Relaxed structures from a DFT study of Hf on Ge's site at the 30° Shockley partial in Ge (Fd-3m)

They can include metastable forms and reference structures, such as a clean host or a free molecule. Learned potentials proposed many of the starting structures, and made any amorphous part.

The defect in the perfect supercell (Ge575Hf, charge -1), relaxed in r2SCAN:
576
Lattice="20.8635 -19.6703 0 20.8635 19.6703 0 0 0 16.0607" pbc="T T T"
Ge 20.864 -17.216 0.003
Ge 23.182 -16.395 0.003
Ge 16.229 -13.935 0.003
Ge 23.183 -13.937 0.003
Ge 18.546 -13.115 0.003
Ge 25.501 -13.117 0.004
Ge 11.591 -10.655 0.002
Ge 18.546 -10.657 0.002
Ge 25.502 -10.659 0.005
Ge 13.909 -9.835 0.003
Ge 20.863 -9.837 0.003
Ge 27.819 -9.841 0.009
Ge 13.909 -7.377 0.001
Ge 20.861 -7.379 0.001
Ge 27.838 -7.385 0.007
Ge 9.272 -6.556 0.002
Ge 16.226 -6.557 0.002
Ge 23.178 -6.557 0.005
Ge 9.273 -4.098 0.002
Ge 16.226 -4.099 0.001
Ge 23.182 -4.099 -0.001
Ge 30.165 -4.119 0.001
Ge 37.098 -4.144 0.009
Ge 4.635 -3.279 0.003
Ge 11.59 -3.278 0.002
Ge 18.543 -3.278 0.001
Ge 25.5 -3.278 0.002
Ge 4.637 -0.821 0.002
Ge 11.591 -0.82 0.002
Ge 18.544 -0.82 0.001
Ge 25.499 -0.819 0
Ge 32.468 -0.836 0.007
Ge 39.409 -0.831 0.004
Ge 6.955 0 0.003
Ge 13.909 0.002 0.002
Ge 20.861 0.001 0.002
Ge 27.817 -0.001 0.003
Ge 34.777 0 0.009
Ge 6.958 2.458 0.003
Ge 13.91 2.46 0.002
Ge 20.862 2.459 0.002
Ge 27.818 2.458 -0.001
Ge 34.776 2.457 0.004
Ge 9.275 3.281 0.003
Ge 16.228 3.28 0.004
Ge 23.179 3.28 0.001
Ge 30.134 3.282 0.005
Ge 37.093 3.277 0.004
Ge 9.282 5.739 0.004
Ge 16.226 5.737 0.006
Ge 23.18 5.738 0.002
Ge 30.136 5.74 0.002
Ge 11.598 6.566 0.007
Ge 18.543 6.561 0.004
Ge 25.498 6.558 0.002
Ge 32.454 6.557 0.003
Ge 11.635 9.022 0.009
Ge 18.54 9.019 0.005
Ge 25.499 9.016 0.002
Ge 20.859 9.835 0.004
Ge 27.816 9.836 0.002
Ge 13.917 9.956 0.014
Ge 20.863 12.294 0.006
Ge 27.818 12.294 0.002
Ge 16.115 13.064 0.013
Ge 23.18 13.112 0.004
Ge 23.181 15.57 0.002
Ge 18.538 16.381 0.007
Ge 20.861 19.666 0.003
Ge 33.679 -6.604 1.905
Ge 19.705 -16.394 2.01
Ge 19.706 -13.936 2.01
Ge 26.663 -13.935 2.01
Ge 15.068 -13.114 2.01
Ge 22.023 -13.116 2.01
Ge 15.068 -10.656 2.009
Ge 22.023 -10.657 2.01
Ge 28.991 -10.656 2.011
Ge 10.431 -9.835 2.01
Ge 17.386 -9.836 2.01
Ge 24.341 -9.837 2.011
Ge 10.431 -7.376 2.009
Ge 17.385 -7.378 2.009
Ge 24.344 -7.379 2.007
Ge 31.337 -7.37 2.01
Ge 12.749 -6.556 2.009
Ge 19.702 -6.557 2.009
Ge 26.663 -6.558 2.005
Ge 5.795 -4.099 2.01
Ge 12.749 -4.098 2.009
Ge 19.703 -4.099 2.007
Ge 26.665 -4.1 2.005
Ge 33.62 -4.141 2.01
Ge 8.113 -3.278 2.01
Ge 15.067 -3.278 2.009
Ge 22.021 -3.278 2.007
Ge 28.985 -3.284 1.994
Ge 35.929 -3.291 2.001
Ge 1.159 -0.824 2.01
Ge 8.115 -0.82 2.01
Ge 15.068 -0.82 2.009
Ge 22.021 -0.82 2.008
Ge 28.98 -0.826 2.005
Ge 35.935 -0.833 2.011
Ge 3.476 -0.002 2.01
Ge 10.432 0.001 2.01
Ge 17.386 0 2.009
Ge 24.338 0.001 2.008
Ge 31.296 -0.003 2.005
Ge 38.25 -0.005 2.01
Ge 3.479 2.456 2.01
Ge 10.434 2.459 2.01
Ge 17.386 2.458 2.01
Ge 24.339 2.459 2.007
Ge 31.298 2.456 2.007
Ge 38.252 2.454 2.01
Ge 5.796 3.277 2.01
Ge 12.752 3.28 2.012
Ge 19.703 3.28 2.01
Ge 26.657 3.28 2.007
Ge 33.614 3.278 2.01
Ge 12.757 5.736 2.01
Ge 19.703 5.738 2.009
Ge 26.658 5.738 2.008
Ge 33.614 5.736 2.01
Ge 8.117 6.557 2.01
Ge 15.07 6.568 2.011
Ge 22.02 6.558 2.01
Ge 28.975 6.559 2.01
Ge 15.058 9.026 1.987
Ge 22.021 9.016 2.009
Ge 28.977 9.017 2.009
Ge 10.442 9.841 2.001
Ge 17.378 9.84 2.014
Ge 24.339 9.836 2.01
Ge 17.372 12.298 1.987
Ge 24.342 12.294 2.01
Ge 19.694 13.107 2.011
Ge 26.658 13.114 2.01
Ge 19.706 15.565 2.01
Ge 22.022 16.389 2.012
Ge 20.865 -17.215 4.017
Ge 23.182 -16.394 4.018
Ge 16.228 -13.935 4.017
Ge 23.183 -13.936 4.017
Ge 18.546 -13.115 4.018
Ge 25.501 -13.116 4.017
Ge 11.591 -10.655 4.017
Ge 18.545 -10.657 4.017
Ge 25.503 -10.657 4.016
Ge 13.909 -9.835 4.017
Ge 20.863 -9.837 4.017
Ge 27.82 -9.838 4.014
Ge 13.908 -7.377 4.016
Ge 20.863 -7.379 4.015
Ge 27.824 -7.379 4.01
Ge 9.272 -6.557 4.018
Ge 16.225 -6.557 4.016
Ge 23.18 -6.558 4.013
Ge 30.142 -6.561 4
Ge 9.273 -4.098 4.017
Ge 16.226 -4.098 4.016
Ge 23.18 -4.1 4.013
Ge 30.141 -4.103 4.005
Ge 37.092 -4.107 4.01
Ge 4.636 -3.279 4.019
Ge 11.59 -3.278 4.018
Ge 18.544 -3.278 4.016
Ge 25.497 -3.278 4.009
Ge 32.459 -3.284 3.999
Ge 4.637 -0.821 4.017
Ge 11.591 -0.82 4.017
Ge 18.544 -0.82 4.016
Ge 25.499 -0.82 4.013
Ge 32.458 -0.826 4.01
Ge 39.41 -0.825 4.016
Ge 0 -0.003 4.018
Ge 6.955 -0.001 4.018
Ge 13.909 0 4.018
Ge 20.861 0.001 4.016
Ge 27.816 0.002 4.009
Ge 34.774 -0.003 4.014
Ge 6.957 2.458 4.017
Ge 13.911 2.458 4.018
Ge 20.862 2.459 4.016
Ge 27.818 2.459 4.013
Ge 34.775 2.455 4.016
Ge 9.274 3.278 4.018
Ge 16.228 3.278 4.019
Ge 23.18 3.28 4.016
Ge 30.135 3.279 4.013
Ge 37.092 3.277 4.017
Ge 9.278 5.736 4.016
Ge 16.228 5.736 4.013
Ge 23.181 5.738 4.016
Ge 30.136 5.738 4.015
Ge 11.595 6.558 4.016
Ge 18.545 6.557 4.019
Ge 25.498 6.558 4.016
Ge 32.454 6.558 4.017
Ge 11.598 9.016 4.01
Ge 18.544 9.015 4.013
Ge 25.499 9.016 4.016
Ge 13.917 9.837 4.009
Ge 20.862 9.835 4.019
Ge 27.817 9.837 4.017
Ge 13.906 12.295 3.97
Ge 20.865 12.293 4.014
Ge 27.818 12.295 4.018
Ge 16.227 13.105 4.009
Ge 23.182 13.112 4.019
Ge 23.182 15.57 4.018
Ge 18.545 16.387 4.016
Ge 19.705 -16.394 6.025
Ge 19.705 -13.936 6.024
Ge 26.661 -13.935 6.024
Ge 15.068 -13.114 6.025
Ge 22.023 -13.116 6.025
Ge 15.068 -10.656 6.024
Ge 22.023 -10.658 6.024
Ge 28.98 -10.658 6.021
Ge 10.431 -9.834 6.025
Ge 17.386 -9.836 6.025
Ge 24.34 -9.838 6.023
Ge 10.432 -7.376 6.025
Ge 17.384 -7.378 6.023
Ge 24.338 -7.379 6.02
Ge 31.298 -7.384 6.007
Ge 12.749 -6.556 6.025
Ge 19.701 -6.557 6.021
Ge 26.654 -6.557 6.011
Ge 33.609 -6.555 5.977
Ge 5.796 -4.099 6.026
Ge 12.75 -4.098 6.024
Ge 19.703 -4.099 6.022
Ge 26.654 -4.099 6.016
Ge 33.62 -4.099 6.006
Ge 8.113 -3.279 6.026
Ge 15.067 -3.278 6.025
Ge 22.019 -3.278 6.02
Ge 28.968 -3.273 6
Ge 35.938 -3.282 6.019
Ge 1.16 -0.823 6.025
Ge 8.114 -0.82 6.025
Ge 15.068 -0.82 6.025
Ge 22.02 -0.82 6.022
Ge 28.975 -0.816 6.016
Ge 35.934 -0.823 6.021
Ge 3.477 -0.002 6.026
Ge 10.432 0 6.026
Ge 17.386 0 6.026
Ge 24.337 0.002 6.02
Ge 31.293 0.003 6.012
Ge 38.252 -0.003 6.024
Ge 3.478 2.457 6.025
Ge 10.434 2.458 6.025
Ge 17.386 2.458 6.026
Ge 24.339 2.46 6.022
Ge 31.296 2.461 6.019
Ge 38.251 2.456 6.024
Ge 5.796 3.277 6.025
Ge 12.751 3.279 6.027
Ge 19.704 3.278 6.025
Ge 26.657 3.281 6.02
Ge 33.614 3.279 6.022
Ge 12.752 5.738 6.024
Ge 19.704 5.736 6.025
Ge 26.658 5.739 6.023
Ge 33.614 5.737 6.024
Ge 8.116 6.554 6.024
Ge 15.072 6.552 6.025
Ge 22.022 6.557 6.026
Ge 28.975 6.56 6.022
Ge 15.072 9.01 6.014
Ge 22.023 9.015 6.025
Ge 28.977 9.018 6.024
Ge 10.436 9.829 6.02
Ge 17.39 9.832 6.026
Ge 24.34 9.835 6.026
Ge 17.393 12.291 6.014
Ge 24.341 12.293 6.026
Ge 19.709 13.111 6.025
Ge 26.658 13.113 6.027
Ge 19.703 15.569 6.025
Ge 22.022 16.39 6.027
Ge 13.958 12.259 7.93
Ge 20.865 -17.214 8.032
Ge 23.182 -16.394 8.033
Ge 16.228 -13.935 8.032
Ge 23.183 -13.936 8.032
Ge 18.546 -13.115 8.033
Ge 25.501 -13.117 8.033
Ge 11.591 -10.654 8.032
Ge 18.545 -10.657 8.032
Ge 25.499 -10.659 8.03
Ge 13.909 -9.835 8.032
Ge 20.863 -9.837 8.032
Ge 27.819 -9.842 8.029
Ge 13.909 -7.377 8.032
Ge 20.857 -7.379 8.029
Ge 27.809 -7.384 8.019
Ge 9.272 -6.556 8.033
Ge 16.226 -6.557 8.032
Ge 23.172 -6.557 8.023
Ge 30.12 -6.545 7.995
Ge 9.273 -4.098 8.033
Ge 16.227 -4.099 8.032
Ge 23.176 -4.099 8.028
Ge 30.125 -4.091 8.005
Ge 37.091 -4.097 8.032
Ge 4.635 -3.28 8.034
Ge 11.591 -3.278 8.033
Ge 18.544 -3.279 8.032
Ge 25.492 -3.275 8.021
Ge 32.437 -3.269 7.995
Ge 4.637 -0.822 8.033
Ge 11.592 -0.82 8.033
Ge 18.545 -0.821 8.032
Ge 25.495 -0.817 8.028
Ge 32.458 -0.81 8.019
Ge 39.411 -0.823 8.032
Ge 0.001 -0.002 8.034
Ge 6.954 -0.001 8.033
Ge 13.909 0.001 8.033
Ge 20.862 0 8.031
Ge 27.812 0.006 8.021
Ge 34.778 0.001 8.029
Ge 6.956 2.457 8.033
Ge 13.91 2.46 8.034
Ge 20.863 2.458 8.032
Ge 27.816 2.463 8.028
Ge 34.775 2.459 8.03
Ge 9.274 3.277 8.034
Ge 16.227 3.28 8.035
Ge 23.18 3.279 8.031
Ge 30.132 3.287 8.023
Ge 37.093 3.277 8.032
Ge 9.275 5.735 8.032
Ge 16.228 5.738 8.036
Ge 23.181 5.737 8.032
Ge 30.135 5.744 8.029
Ge 11.593 6.554 8.036
Ge 18.546 6.556 8.034
Ge 25.498 6.558 8.032
Ge 32.455 6.558 8.031
Ge 11.589 9.014 8.032
Ge 18.547 9.014 8.034
Ge 25.5 9.016 8.033
Ge 13.916 9.804 8.037
Ge 20.864 9.834 8.034
Ge 27.817 9.836 8.033
Ge 20.862 12.292 8.036
Ge 27.819 12.294 8.033
Ge 16.259 13.116 8.037
Ge 23.18 13.112 8.035
Ge 23.181 15.57 8.034
Ge 18.548 16.39 8.036
Ge 19.705 -16.395 10.041
Ge 19.704 -13.937 10.04
Ge 26.662 -13.935 10.04
Ge 15.069 -13.114 10.04
Ge 22.023 -13.117 10.04
Ge 15.068 -10.655 10.04
Ge 22.021 -10.659 10.04
Ge 28.983 -10.658 10.035
Ge 10.431 -9.835 10.04
Ge 17.386 -9.836 10.04
Ge 24.34 -9.84 10.039
Ge 10.432 -7.377 10.04
Ge 17.385 -7.378 10.04
Ge 24.322 -7.382 10.032
Ge 31.271 -7.382 9.991
Ge 12.749 -6.557 10.04
Ge 19.703 -6.558 10.039
Ge 26.634 -6.551 10.01
Ge 33.689 -6.612 9.951
Ge 5.796 -4.099 10.041
Ge 12.75 -4.098 10.04
Ge 19.703 -4.1 10.039
Ge 26.643 -4.094 10.033
Ge 33.609 -4.076 9.993
Ge 8.113 -3.278 10.041
Ge 15.067 -3.278 10.04
Ge 22.02 -3.278 10.038
Ge 28.958 -3.266 10.001
Ge 1.159 -0.823 10.041
Ge 8.115 -0.82 10.04
Ge 15.068 -0.82 10.04
Ge 22.021 -0.82 10.039
Ge 28.967 -0.808 10.034
Ge 35.935 -0.826 10.035
Ge 3.477 -0.002 10.041
Ge 10.432 0.001 10.041
Ge 17.386 0.001 10.04
Ge 24.338 0.002 10.038
Ge 31.28 0.02 10.01
Ge 38.254 -0.005 10.042
Ge 3.479 2.457 10.04
Ge 10.434 2.459 10.041
Ge 17.386 2.459 10.042
Ge 24.339 2.46 10.039
Ge 31.292 2.477 10.032
Ge 38.25 2.455 10.04
Ge 5.797 3.277 10.041
Ge 12.751 3.281 10.043
Ge 19.703 3.279 10.041
Ge 26.657 3.28 10.038
Ge 33.616 3.279 10.038
Ge 12.752 5.74 10.046
Ge 19.704 5.737 10.043
Ge 26.658 5.739 10.039
Ge 33.614 5.738 10.039
Ge 8.118 6.553 10.042
Ge 15.069 6.56 10.046
Ge 22.021 6.557 10.041
Ge 28.976 6.558 10.04
Ge 22.022 9.016 10.043
Ge 28.977 9.017 10.04
Ge 17.392 9.83 10.045
Ge 24.339 9.835 10.041
Ge 24.34 12.294 10.042
Ge 19.701 13.111 10.046
Ge 26.658 13.113 10.041
Ge 19.702 15.569 10.046
Ge 22.02 16.389 10.043
Ge 35.944 -3.287 10.056
Ge 15.074 9.02 10.06
Ge 10.443 9.824 10.056
Ge 17.383 12.286 10.06
Ge 20.863 -17.217 12.048
Ge 23.181 -16.396 12.049
Ge 16.229 -13.933 12.048
Ge 23.181 -13.938 12.048
Ge 18.547 -13.115 12.049
Ge 25.5 -13.122 12.05
Ge 11.591 -10.655 12.047
Ge 18.546 -10.656 12.047
Ge 25.494 -10.664 12.049
Ge 13.909 -9.835 12.048
Ge 20.864 -9.837 12.048
Ge 13.909 -7.377 12.047
Ge 20.861 -7.379 12.047
Ge 27.71 -7.414 12.04
Ge 9.272 -6.557 12.048
Ge 16.226 -6.557 12.048
Ge 23.179 -6.556 12.048
Ge 9.273 -4.098 12.048
Ge 16.227 -4.099 12.047
Ge 23.178 -4.099 12.046
Ge 30.1 -4.074 12.015
Ge 4.635 -3.279 12.049
Ge 11.59 -3.278 12.048
Ge 18.544 -3.278 12.047
Ge 25.495 -3.276 12.048
Ge 4.637 -0.821 12.048
Ge 11.592 -0.82 12.048
Ge 18.544 -0.82 12.047
Ge 25.496 -0.818 12.045
Ge 32.452 -0.706 12.04
Ge 6.955 0 12.049
Ge 13.909 0.001 12.048
Ge 20.862 0.001 12.047
Ge 27.814 0.003 12.048
Ge 6.958 2.459 12.049
Ge 13.91 2.459 12.05
Ge 20.862 2.459 12.048
Ge 27.816 2.462 12.046
Ge 34.777 2.466 12.048
Ge 9.275 3.28 12.049
Ge 16.227 3.282 12.049
Ge 23.18 3.28 12.047
Ge 30.133 3.281 12.048
Ge 37.097 3.28 12.049
Ge 23.18 5.738 12.048
Ge 30.136 5.74 12.047
Ge 25.498 6.558 12.048
Ge 32.454 6.557 12.048
Ge 25.499 9.016 12.048
Ge 27.817 9.836 12.048
Ge 27.818 12.294 12.048
Ge 23.178 13.112 12.05
Ge 23.181 15.57 12.05
Ge 20.862 19.665 12.05
Ge 27.822 -9.869 12.054
Ge 30.023 -6.612 12.064
Ge 37.083 -4.12 12.074
Ge 32.465 -3.153 12.064
Ge 39.408 -0.829 12.051
Ge 34.805 0.006 12.054
Ge 9.281 5.74 12.051
Ge 16.226 5.74 12.055
Ge 11.596 6.568 12.054
Ge 18.544 6.559 12.05
Ge 11.609 9.029 12.075
Ge 18.543 9.016 12.06
Ge 20.861 9.835 12.05
Ge 13.928 9.856 12.07
Ge 20.86 12.293 12.055
Ge 16.213 13.088 12.07
Ge 18.536 16.382 12.054
Hf 32.593 -5.834 12.29
Ge 13.886 12.309 12.273
Ge 19.704 -16.396 14.057
Ge 19.705 -13.937 14.056
Ge 26.665 -13.933 14.057
Ge 15.069 -13.114 14.056
Ge 22.023 -13.117 14.057
Ge 15.068 -10.656 14.055
Ge 22.022 -10.658 14.056
Ge 28.995 -10.651 14.07
Ge 10.431 -9.835 14.055
Ge 17.386 -9.836 14.056
Ge 24.341 -9.84 14.059
Ge 31.308 -9.815 14.081
Ge 10.432 -7.377 14.055
Ge 17.385 -7.378 14.054
Ge 24.333 -7.381 14.057
Ge 31.504 -7.362 14.146
Ge 12.749 -6.557 14.055
Ge 19.703 -6.557 14.055
Ge 26.648 -6.551 14.084
Ge 33.67 -4.299 14.145
Ge 5.795 -4.099 14.055
Ge 12.75 -4.098 14.055
Ge 19.703 -4.099 14.054
Ge 26.66 -4.094 14.052
Ge 8.113 -3.278 14.056
Ge 15.067 -3.278 14.055
Ge 22.02 -3.278 14.055
Ge 28.985 -3.285 14.069
Ge 35.917 -3.297 14.081
Ge 1.16 -0.824 14.056
Ge 8.115 -0.82 14.055
Ge 15.068 -0.82 14.055
Ge 22.021 -0.82 14.054
Ge 28.973 -0.824 14.052
Ge 35.934 -0.838 14.07
Ge 3.477 -0.001 14.056
Ge 10.432 0.001 14.056
Ge 17.385 0.001 14.055
Ge 24.338 0.001 14.055
Ge 31.285 0.008 14.083
Ge 38.249 -0.008 14.058
Ge 3.479 2.457 14.056
Ge 10.435 2.459 14.056
Ge 17.386 2.459 14.056
Ge 24.339 2.459 14.054
Ge 31.295 2.467 14.057
Ge 38.25 2.452 14.057
Ge 5.797 3.278 14.057
Ge 12.751 3.283 14.057
Ge 19.703 3.28 14.056
Ge 26.657 3.28 14.055
Ge 33.616 3.279 14.059
Ge 12.755 5.74 14.06
Ge 19.703 5.738 14.058
Ge 26.658 5.738 14.054
Ge 33.614 5.738 14.055
Ge 8.12 6.559 14.058
Ge 15.07 6.567 14.063
Ge 22.02 6.558 14.056
Ge 28.976 6.558 14.056
Ge 15.056 9.023 14.095
Ge 22.021 9.016 14.058
Ge 28.977 9.016 14.055
Ge 17.376 9.841 14.061
Ge 24.338 9.835 14.056
Ge 17.374 12.301 14.094
Ge 24.34 12.294 14.056
Ge 19.695 13.108 14.063
Ge 26.657 13.114 14.056
Ge 19.702 15.566 14.06
Ge 22.019 16.389 14.057
Ge 13.724 12.423 15.731
Ge 30.162 -6.581 16.056
Ge 32.485 -3.295 16.055
